Relaxed point defects in PdSi5S8Se4Cs2 (I4/mcm)

Each is one defect in a periodic cell, named by the atoms that it adds and removes. Nearby atoms may have rearranged, and its site needn't be the most stable one. Unless it was free, the lattice is the bulk crystal's, which may come from another functional.

P in place of one S atom (Cs8PPd4S31Se16Si20, atomic moments summing to 0.5 μB), loosely relaxed in r2SCAN:
80
Lattice="-8.6558 -8.6558 0 8.6558 -8.6558 0 -4.3279 -4.3279 17.6316" pbc="T T T"
Pd -4.327 -8.658 0.001
Pd 4.315 -8.676 0.004
Pd 0.005 -4.324 0
S -1.151 -14.138 1.704
S 1.157 -11.823 1.692
S -3.176 -9.817 1.708
S 5.511 -9.781 1.689
S -5.491 -7.512 1.708
S 3.209 -7.494 1.699
S -1.142 -5.489 1.705
S 1.163 -3.172 1.711
Cs -0.026 -8.651 2.84
Cs -4.315 -4.363 2.794
Cs -4.316 -12.983 2.885
Cs -8.647 -8.649 2.888
Si 0.007 -12.978 2.977
Si -4.33 -8.661 2.989
Si 4.33 -8.673 3.026
Si 0.007 -4.33 2.988
S -3.164 -16.162 4.473
S 1.155 -14.113 4.469
S -1.132 -11.836 4.471
P 3.134 -9.874 4.485
S -5.467 -9.801 4.486
S -3.19 -7.513 4.477
S 1.144 -5.47 4.485
S -1.143 -3.192 4.476
Si 0.015 -12.973 5.858
Si -4.326 -8.654 5.87
Si 4.344 -8.658 5.865
Si -0.004 -4.33 5.87
Se -1.221 -14.21 7.324
Se -7.43 -11.749 7.342
Se 1.245 -11.74 7.333
Se -3.09 -9.885 7.34
Se -5.558 -7.42 7.341
Se -1.239 -5.562 7.34
Se 5.623 -9.844 7.364
Se 3.146 -7.377 7.354
Si -4.283 -17.273 8.82
Si 0.008 -12.977 8.8
Si -4.323 -8.653 8.817
Si -0.006 -4.33 8.817
Se -3.063 -16.048 10.317
Se -7.428 -14.22 10.292
Se 1.24 -14.21 10.281
Se -9.895 -11.754 10.295
Se -1.227 -11.743 10.277
Se -5.556 -9.886 10.292
Se 3.126 -9.861 10.283
Se -3.09 -7.42 10.293
Si 0.001 -12.979 11.748
Si -4.31 -17.294 11.766
Si -8.658 -12.985 11.764
Si -4.324 -8.653 11.765
S -1.143 -14.122 13.136
S 1.138 -11.842 13.145
S -3.18 -18.447 13.155
S -5.462 -16.163 13.154
S -7.514 -11.843 13.151
S -3.184 -9.794 13.154
S -5.466 -7.511 13.152
S -1.141 -5.468 13.156
Si -4.325 -17.308 14.645
Si -8.653 -12.982 14.646
Si -0.004 -12.986 14.628
Si -4.324 -8.651 14.646
Cs -4.331 -12.984 14.773
Cs 4.332 -12.978 14.775
Cs -8.657 -8.66 14.761
Cs 0.004 -8.652 14.771
S -5.485 -18.466 15.918
S -3.167 -16.153 15.922
S -7.497 -14.137 15.925
S 1.149 -14.143 15.913
S -9.807 -11.825 15.927
S -1.158 -11.836 15.919
S -5.481 -9.806 15.925
S -3.168 -7.494 15.924
Pd -4.327 -17.31 17.627
